Relaxed structures: P42/mnm GeO2(100) on Fm-3m NaCl(100)

6 cells of GeO2(100) on 5 of NaCl(100), with [010] along [01-3]; the film is strained by +1.8% and −0.2% in the plane and −0.7% along its normal. The learned potential PET-MAD placed the film on the substrate, for up to three pairs of terminations. DFT then relaxed up to 6 Å on each side of the interface, with the rest of the substrate held and the rest of the film rigid, and the same atoms of each slab alone.

The interface (35 Cl, 48 Ge, 35 Na and 96 O atoms), relaxed in r2SCAN+rVV10:
214
Lattice="3.9255 7.8509 0 -7.8509 3.9255 0 0 0 50.4" pbc="T T F"
Cl -1.96 1.96 6.812
Cl -5.885 5.886 6.812
Cl -1.96 5.886 6.812
Cl 1.966 5.886 6.812
Cl -1.96 9.811 6.812
Na -7.848 3.925 6.918
Na -3.922 3.925 6.918
Na 0.003 3.924 6.918
Na -3.922 7.85 6.918
Na 0.003 7.85 6.918
Na -1.952 1.968 9.626
Na -5.877 5.893 9.626
Na -1.952 5.893 9.626
Na 1.974 5.893 9.626
Na -1.952 9.819 9.626
Cl -7.848 3.925 9.657
Cl -3.923 3.925 9.657
Cl 0.002 3.925 9.657
Cl -3.923 7.85 9.657
Cl 0.003 7.85 9.657
Na 0 0 12.424
Cl -1.963 1.963 12.424
Na -3.926 3.925 12.424
Na 0 3.925 12.424
Cl -5.888 5.888 12.424
Cl -1.963 5.888 12.424
Cl 1.963 5.888 12.424
Na -3.925 7.851 12.424
Na 0 7.851 12.424
Cl -1.963 9.814 12.424
Cl 0 0 15.2
Na -1.963 1.963 15.2
Cl -3.926 3.925 15.2
Cl 0 3.925 15.2
Na -5.888 5.888 15.2
Na -1.963 5.888 15.2
Na 1.963 5.888 15.2
Cl -3.925 7.851 15.2
Cl 0 7.851 15.2
Na -1.963 9.814 15.2
Na 0 0 17.976
Cl -1.963 1.963 17.976
Na -3.926 3.925 17.976
Na 0 3.925 17.976
Cl -5.888 5.888 17.976
Cl -1.963 5.888 17.976
Cl 1.963 5.888 17.976
Na -3.925 7.851 17.976
Na 0 7.851 17.976
Cl -1.963 9.814 17.976
Na -5.902 5.873 20.742
Cl -3.926 7.852 20.719
Na -1.948 9.83 20.734
Na -1.963 1.964 20.809
Cl -3.889 3.939 20.756
Cl -0.016 3.922 20.797
Na -1.94 5.907 20.793
Na 1.941 5.871 20.804
Cl 3.889 7.84 20.759
Cl 0.018 7.855 20.797
Na -3.926 7.863 23.415
Cl -1.96 9.857 23.437
Na -3.902 3.991 23.525
Cl -5.887 5.842 23.452
Na -3.942 11.713 23.529
Na -0.033 3.894 23.628
Cl -1.923 5.969 23.646
Na 0.038 7.876 23.634
Cl -1.965 1.971 23.714
Cl 1.93 5.814 23.673
O -0.84 4.087 26.305
O -3.546 5.309 26.349
O 1.064 7.95 26.347
O -4.099 10.661 26.29
O -6.116 6.692 26.355
O -1.521 9.26 26.374
Ge 0.679 3.901 27.315
Ge -1.958 5.18 27.251
Ge -4.575 6.48 27.297
Ge 2.632 7.798 27.279
Ge 0.025 9.103 27.309
Ge -2.582 10.426 27.293
O -2.111 1.57 28.048
O -2.77 6.807 28.037
O -4.728 2.891 28.064
O -7.356 4.178 28.085
O -0.162 5.49 28.072
O -5.382 8.113 28.079
O 0.131 2.803 28.669
O -2.474 4.115 28.651
O -5.102 5.428 28.681
O 2.098 6.724 28.655
O -0.515 8.036 28.681
O -3.137 9.351 28.657
Ge -1.578 2.65 29.472
Ge -4.191 3.959 29.478
Ge -6.817 5.259 29.486
Ge 0.379 6.567 29.482
Ge -2.234 7.878 29.47
Ge -4.846 9.19 29.48
O -0.655 1.231 30.324
O -3.267 2.537 30.317
O -5.882 3.842 30.326
O 1.312 5.158 30.323
O -1.318 6.458 30.319
O -3.92 7.766 30.317
O -0.98 3.842 30.815
O -3.596 5.152 30.813
O -6.213 6.463 30.815
O 0.981 7.767 30.817
O -1.634 9.078 30.815
O -4.25 10.389 30.811
Ge 0.711 3.953 31.659
Ge -1.906 5.261 31.659
Ge -4.523 6.57 31.659
Ge 2.673 7.878 31.659
Ge 0.056 9.187 31.659
Ge -2.561 10.495 31.659
O -2.182 1.443 32.514
O -4.799 2.751 32.514
O -7.416 4.06 32.514
O -0.219 5.368 32.514
O -2.836 6.677 32.514
O -5.453 7.985 32.514
O 0.108 2.752 32.99
O -2.509 4.06 32.99
O -5.126 5.369 32.99
O 2.071 6.677 32.99
O -0.546 7.985 32.99
O -3.163 9.294 32.99
Ge -1.579 2.644 33.844
Ge -4.196 3.952 33.844
Ge -6.813 5.261 33.844
Ge 0.384 6.569 33.844
Ge -2.233 7.878 33.844
Ge -4.85 9.187 33.844
O -0.65 1.229 34.699
O -3.267 2.537 34.699
O -5.884 3.846 34.699
O 1.313 5.154 34.699
O -1.304 6.463 34.699
O -3.921 7.771 34.699
O -0.978 3.846 35.175
O -3.595 5.154 35.175
O -6.212 6.463 35.175
O 0.985 7.771 35.175
O -1.632 9.08 35.175
O -4.249 10.388 35.175
Ge 0.711 3.953 36.029
Ge -1.906 5.261 36.029
Ge -4.523 6.57 36.029
Ge 2.673 7.878 36.029
Ge 0.056 9.187 36.029
Ge -2.561 10.495 36.029
O -2.182 1.443 36.884
O -4.799 2.751 36.884
O -7.416 4.06 36.884
O -0.219 5.368 36.884
O -2.836 6.677 36.884
O -5.453 7.985 36.884
O 0.108 2.752 37.36
O -2.509 4.06 37.36
O -5.126 5.369 37.36
O 2.071 6.677 37.36
O -0.546 7.985 37.36
O -3.163 9.294 37.36
Ge -1.579 2.644 38.214
Ge -4.196 3.952 38.214
Ge -6.813 5.261 38.214
Ge 0.384 6.569 38.214
Ge -2.233 7.878 38.214
Ge -4.85 9.187 38.214
O -0.651 1.231 39.064
O -3.268 2.539 39.064
O -5.885 3.848 39.064
O 1.312 5.156 39.064
O -1.305 6.465 39.064
O -3.922 7.773 39.064
O -0.978 3.847 39.554
O -3.595 5.156 39.554
O -6.212 6.464 39.554
O 0.985 7.772 39.554
O -1.632 9.081 39.554
O -4.249 10.389 39.554
Ge 0.713 3.954 40.398
Ge -1.904 5.263 40.398
Ge -4.521 6.572 40.398
Ge 2.675 7.88 40.398
Ge 0.058 9.188 40.398
Ge -2.559 10.497 40.398
O -2.152 1.497 41.215
O -4.769 2.806 41.215
O -7.386 4.114 41.215
O -0.189 5.423 41.215
O -2.807 6.731 41.215
O -5.424 8.04 41.215
O 0.177 2.881 41.811
O -2.44 4.189 41.811
O -5.057 5.498 41.811
O 2.14 6.806 41.811
O -0.477 8.115 41.811
O -3.094 9.423 41.811
Ge -1.615 2.572 42.589
Ge -4.232 3.881 42.589
Ge -6.849 5.189 42.589
Ge 0.348 6.498 42.589
Ge -2.269 7.806 42.589
Ge -4.886 9.115 42.589
O -0.537 1.459 43.554
O -3.154 2.768 43.554
O -5.771 4.076 43.554
O 1.426 5.385 43.554
O -1.191 6.693 43.554
O -3.808 8.002 43.554

The strained slab of P42/mnm GeO2(100) alone (48 Ge and 96 O atoms), relaxed in r2SCAN+rVV10:
144
Lattice="3.9255 7.8509 0 -7.8509 3.9255 0 0 0 30.24" pbc="T T F"
O -0.876 4.051 6.518
O -3.491 5.361 6.514
O -6.108 6.67 6.516
O 1.091 7.979 6.514
O -1.525 9.285 6.518
O -4.144 10.59 6.516
Ge 0.668 3.866 7.472
Ge -1.95 5.175 7.473
Ge -4.566 6.483 7.472
Ge 2.632 7.786 7.472
Ge 0.018 9.097 7.475
Ge -2.602 10.405 7.475
O -2.116 1.552 8.257
O -4.736 2.865 8.253
O -7.353 4.175 8.251
O -0.159 5.483 8.253
O -2.777 6.791 8.255
O -5.394 8.098 8.256
O 0.13 2.795 8.846
O -2.484 4.103 8.849
O -5.103 5.412 8.848
O 2.094 6.713 8.845
O -3.14 9.333 8.85
O -0.52 8.025 8.85
Ge -1.584 2.635 9.662
Ge -4.201 3.943 9.662
Ge -6.818 5.252 9.661
Ge 0.381 6.557 9.663
Ge -2.237 7.867 9.662
Ge -4.854 9.175 9.663
O -0.656 1.222 10.511
O -3.273 2.527 10.507
O -5.89 3.838 10.508
O 1.307 5.141 10.507
O -1.307 6.456 10.512
O -3.925 7.76 10.509
O -0.981 3.838 10.994
O -3.599 5.148 10.994
O -6.215 6.457 10.991
O 0.979 7.764 10.994
O -1.637 9.068 10.997
O -4.254 10.379 10.996
Ge 0.707 3.944 11.843
Ge -1.91 5.253 11.843
Ge -4.527 6.561 11.843
Ge 2.67 7.87 11.843
Ge 0.053 9.178 11.843
Ge -2.564 10.487 11.843
O -2.185 1.434 12.697
O -4.802 2.743 12.697
O -7.419 4.051 12.697
O -0.223 5.36 12.697
O -2.84 6.668 12.697
O -5.457 7.977 12.697
O 0.105 2.743 13.174
O -2.512 4.051 13.174
O -5.129 5.36 13.174
O 2.067 6.668 13.174
O -0.55 7.977 13.174
O -3.167 9.285 13.174
Ge -1.583 2.635 14.028
Ge -4.2 3.944 14.028
Ge -6.817 5.252 14.028
Ge 0.38 6.561 14.028
Ge -2.237 7.869 14.028
Ge -4.854 9.178 14.028
O -0.654 1.22 14.883
O -3.271 2.529 14.883
O -5.888 3.837 14.883
O 1.309 5.146 14.883
O -1.308 6.454 14.883
O -3.925 7.763 14.883
O -0.981 3.837 15.359
O -3.598 5.146 15.359
O -6.215 6.454 15.359
O 0.981 7.762 15.359
O -1.635 9.071 15.359
O -4.253 10.379 15.359
Ge 0.707 3.944 16.213
Ge -1.91 5.253 16.213
Ge -4.527 6.561 16.213
Ge 2.67 7.87 16.213
Ge 0.053 9.178 16.213
Ge -2.564 10.487 16.213
O -2.185 1.434 17.068
O -4.802 2.743 17.068
O -7.419 4.051 17.068
O -0.223 5.36 17.068
O -2.84 6.668 17.068
O -5.457 7.977 17.068
O 0.105 2.743 17.544
O -2.512 4.051 17.544
O -5.129 5.36 17.544
O 2.067 6.668 17.544
O -0.55 7.977 17.544
O -3.167 9.285 17.544
Ge -1.583 2.635 18.398
Ge -4.2 3.944 18.398
Ge -6.817 5.252 18.398
Ge 0.38 6.561 18.398
Ge -2.237 7.869 18.398
Ge -4.854 9.178 18.398
O -0.654 1.222 19.248
O -3.271 2.531 19.248
O -5.888 3.839 19.248
O 1.308 5.148 19.248
O -1.309 6.456 19.248
O -3.926 7.764 19.248
O -0.981 3.838 19.738
O -3.598 5.147 19.738
O -6.215 6.455 19.738
O 0.982 7.764 19.738
O -1.635 9.072 19.738
O -4.253 10.381 19.738
Ge 0.709 3.946 20.581
Ge -1.908 5.254 20.581
Ge -4.525 6.563 20.581
Ge 2.672 7.871 20.581
Ge 0.055 9.18 20.581
Ge -2.562 10.488 20.581
O -2.156 1.489 21.399
O -4.773 2.797 21.399
O -7.39 4.106 21.399
O -0.193 5.414 21.399
O -2.81 6.723 21.399
O -5.427 8.031 21.399
O 0.173 2.872 21.995
O -2.444 4.181 21.995
O -5.061 5.489 21.995
O 2.136 6.798 21.995
O -0.481 8.106 21.995
O -3.098 9.415 21.995
Ge -1.619 2.564 22.773
Ge -4.236 3.872 22.773
Ge -6.853 5.181 22.773
Ge 0.344 6.489 22.773
Ge -2.273 7.798 22.773
Ge -4.89 9.106 22.773
O -0.54 1.451 23.738
O -3.157 2.759 23.738
O -5.774 4.068 23.738
O 1.422 5.376 23.738
O -1.195 6.685 23.738
O -3.812 7.993 23.738
